Relaxed structures: I41/amd TiO2(112) on R-3c Al6Ge5(10-11)

2 cells of TiO2(112) on 1 of Al6Ge5(10-11), with [1-31] along [1-10-1]; the film is strained by +4.6% and −4.9% in the plane and +0.8% along its normal. The learned potential PET-MAD placed the film on the substrate, for up to three pairs of terminations. DFT then relaxed up to 6 Å on each side of the interface, with the rest of the substrate held and the rest of the film rigid, and the same atoms of each slab alone.

The interface (36 Al, 30 Ge, 64 O and 32 Ti atoms), relaxed in r2SCAN+rVV10:
162
Lattice="7.6489 0 0 -0.8778 7.5983 0 0 0 56" pbc="T T F"
Ge 6.705 1.045 7.496
Ge 3.734 4.057 7.813
Al 6.128 3.393 7.871
Al 4.457 6.586 8.012
Ge -0.394 5.582 8.698
Al 1.026 0.563 8.911
Ge 2.398 2.587 9.505
Al 5.067 4.872 9.882
Al 6.184 1.142 10.065
Ge 3.461 6.913 10.31
Al 0.392 3.788 10.455
Al 1.079 6.358 10.843
Al 3.818 1.624 11.355
Ge 5.846 3.264 11.648
Ge 0.318 0.432 11.774
Al 4.148 5.343 12.277
Ge 1.823 4.623 12.675
Al 1.305 2.208 13.276
Ge 5.86 6.576 13.479
Ge 3.542 0.972 13.806
Al 5.129 3.052 14.017
Al -0.061 5.067 14.447
Al 2.443 6.189 14.669
Al 5.78 0.607 15.1
Ge -0.282 2.686 15.311
Ge 4.171 4.681 15.638
Al 1.955 1.45 15.841
Ge 0.559 6.633 16.442
Al 5.868 5.841 17.043
Ge 2.913 3.269 17.246
Ge 5.261 0.324 17.573
Al 7.145 2.139 17.784
Al 1.217 4.813 18.214
Al 2.043 7.429 18.436
Al 4.641 2.504 18.867
Ge 6.526 4.32 19.078
Ge 1.225 1.374 19.405
Al 5.041 6.4 19.608
Ge 2.701 5.608 20.209
Al 2.183 3.193 20.81
Ge 6.738 7.561 21.013
Ge 4.42 1.957 21.34
Al 6.007 4.037 21.551
Al 0.817 6.053 21.981
Al 3.321 7.174 22.203
Al 6.657 1.592 22.634
Ge 0.596 3.671 22.845
Ge 5.049 5.666 23.172
Al 2.833 2.436 23.375
Ge 2.31 0.054 23.984
Al 6.756 6.854 24.58
Ge 3.77 4.242 24.75
Ge 6.091 1.345 25.099
Al 0.367 3.173 25.317
Al 2.172 5.866 25.656
Al 3.732 0.943 26.104
Al 5.513 3.536 26.349
Ge -0.223 5.422 26.667
Ge 1.916 2.467 27.134
Al 6.895 0.072 27.188
Ge 3.513 6.497 27.711
Al 1.802 4.689 28.296
Al 5.716 5.261 28.608
Ge 5.583 2.829 28.73
Ge 0.189 1.671 28.877
Al 3.947 0.975 28.976
O 1.384 4.63 30.022
O 5.149 0.39 30.227
O 2.893 1.654 30.248
O 6.259 5.848 30.175
Ti 1.574 2.828 31.122
Ti 0.293 5.682 31.311
Ti 5.04 6.782 31.429
Ti 4.484 1.867 31.464
O 3.136 3.062 32.21
O 0.377 4.166 32.236
O 0.755 1.77 32.415
O 5.624 2.992 32.399
O 4.086 5.56 32.354
O 1.418 6.74 32.35
O 6.62 6.792 32.369
O 4.859 0.461 32.611
Ti 0.888 0.212 33.6
Ti 7.204 3.008 33.581
Ti 4.245 3.958 33.555
Ti 2.951 6.788 33.615
O 2.568 0.427 34.447
O 7.141 1.312 34.456
O 5.934 4.246 34.458
O 2.896 5.091 34.454
O 3.687 2.821 34.953
O 0.632 3.705 34.97
O -0.543 6.662 35.013
O 3.986 7.421 35.087
Ti 6.563 0.162 35.93
Ti 3.622 1.152 35.932
Ti 2.299 3.961 35.93
Ti 7.007 4.951 35.932
O 5.281 1.379 36.886
O 2.255 2.284 36.875
O 1.018 5.178 36.886
O 5.64 6.083 36.875
O 3 0.014 37.34
O -0.024 0.921 37.33
O 6.385 3.813 37.34
O 3.362 4.721 37.33
Ti 1.631 1.149 38.283
Ti 6.339 2.138 38.285
Ti 5.017 4.948 38.283
Ti 2.076 5.938 38.285
O 0.35 2.365 39.239
O 4.972 3.27 39.227
O 3.736 6.164 39.239
O 0.709 7.069 39.227
O 5.717 1 39.692
O 2.694 1.908 39.683
O 1.454 4.8 39.692
O 6.079 5.707 39.683
Ti 4.349 2.135 40.635
Ti 1.408 3.125 40.637
Ti 0.086 5.934 40.635
Ti 4.793 6.924 40.637
O 4.304 0.457 41.58
O 3.068 3.351 41.591
O 0.041 4.256 41.58
O 6.453 7.151 41.591
O 0.786 1.987 42.044
O 5.411 2.894 42.035
O 4.172 5.786 42.044
O 1.148 6.693 42.035
Ti 0.74 0.312 42.99
Ti 7.067 3.121 42.987
Ti 4.126 4.111 42.99
Ti 2.803 6.92 42.987
O 2.433 0.582 43.906
O 6.989 1.408 43.899
O 5.818 4.381 43.906
O 2.725 5.208 43.899
O 4.72 0.012 44.409
O 3.56 3.001 44.411
O 0.457 3.811 44.409
O -0.703 6.8 44.411
Ti 6.35 0.239 45.306
Ti 3.52 1.355 45.311
Ti 2.087 4.038 45.306
Ti 6.905 5.154 45.311
O 5.247 1.62 46.194
O 2.023 2.294 46.197
O 0.984 5.419 46.194
O 5.409 6.093 46.197
O 3.116 0.211 46.775
O 7.444 0.78 46.765
O 6.502 4.01 46.775
O 3.18 4.579 46.765
Ti 1.315 1.107 47.627
Ti 6.343 2.455 47.626
Ti 4.701 4.906 47.627
Ti 2.079 6.254 47.626
O 0.365 2.328 48.569
O 5.014 3.257 48.563
O 3.75 6.127 48.569
O 0.751 7.056 48.563

The strained slab of I41/amd TiO2(112) alone (64 O and 32 Ti atoms), relaxed in r2SCAN+rVV10:
96
Lattice="7.6489 0 0 -0.8778 7.5983 0 0 0 32" pbc="T T F"
O 5.672 1.035 6.879
O 2.691 1.981 6.88
O 1.409 4.834 6.879
O 6.077 5.78 6.88
Ti 4.357 1.863 7.813
Ti 1.718 3.193 7.814
Ti 0.094 5.662 7.813
Ti 5.104 6.992 7.814
O 4.213 0.338 8.707
O 3.218 3.513 8.706
O -0.05 4.137 8.707
O 6.603 7.312 8.706
O 0.995 2 9.234
O 5.46 2.721 9.231
O 4.38 5.799 9.234
O 1.197 6.52 9.231
Ti 0.951 0.26 10.145
Ti 7.183 2.961 10.144
Ti 4.336 4.059 10.145
Ti 2.919 6.76 10.144
O 2.566 0.48 11.065
O 7.146 1.33 11.062
O 5.952 4.279 11.065
O 2.883 5.129 11.062
O 3.68 2.893 11.538
O 0.615 3.751 11.536
O -0.584 6.692 11.539
O 4 7.55 11.536
Ti 6.556 0.206 12.471
Ti 3.615 1.196 12.473
Ti 2.293 4.005 12.471
Ti 7.001 4.995 12.473
O 5.275 1.422 13.427
O 2.248 2.327 13.416
O 1.011 5.221 13.427
O 5.633 6.127 13.416
O 2.993 0.058 13.881
O -0.03 0.965 13.871
O 6.379 3.857 13.881
O 3.355 4.764 13.871
Ti 1.625 1.192 14.823
Ti 6.333 2.182 14.826
Ti 5.01 4.991 14.823
Ti 2.069 5.981 14.826
O 0.343 2.409 15.78
O 4.966 3.314 15.768
O 3.729 6.208 15.78
O 0.702 7.113 15.768
O 5.711 1.044 16.233
O 2.687 1.951 16.224
O 1.448 4.843 16.233
O 6.073 5.75 16.224
Ti 4.342 2.178 17.176
Ti 1.401 3.168 17.178
Ti 0.079 5.978 17.176
Ti 4.787 6.968 17.178
O 4.298 0.501 18.121
O 3.061 3.395 18.132
O 0.034 4.3 18.121
O 6.446 7.194 18.132
O 0.779 2.03 18.585
O 5.405 2.938 18.576
O 4.165 5.83 18.585
O 1.141 6.737 18.576
Ti 0.733 0.356 19.53
Ti 7.06 3.165 19.528
Ti 4.119 4.155 19.53
Ti 2.797 6.964 19.528
O 2.426 0.625 20.447
O 6.982 1.452 20.44
O 5.812 4.424 20.447
O 2.719 5.251 20.44
O 4.714 0.056 20.95
O 3.554 3.045 20.952
O 0.45 3.855 20.95
O -0.71 6.844 20.952
Ti 6.344 0.283 21.847
Ti 2.08 4.082 21.847
Ti 3.513 1.398 21.852
Ti 6.899 5.197 21.852
O 5.241 1.664 22.735
O 2.016 2.337 22.738
O 0.978 5.463 22.735
O 5.402 6.137 22.738
O 3.11 0.255 23.316
O 7.437 0.823 23.306
O 6.495 4.054 23.316
O 3.174 4.622 23.306
Ti 1.309 1.151 24.168
Ti 6.336 2.499 24.167
Ti 4.694 4.95 24.168
Ti 2.073 6.298 24.167
O 0.358 2.371 25.11
O 5.008 3.3 25.104
O 3.744 6.17 25.11
O 0.744 7.099 25.104
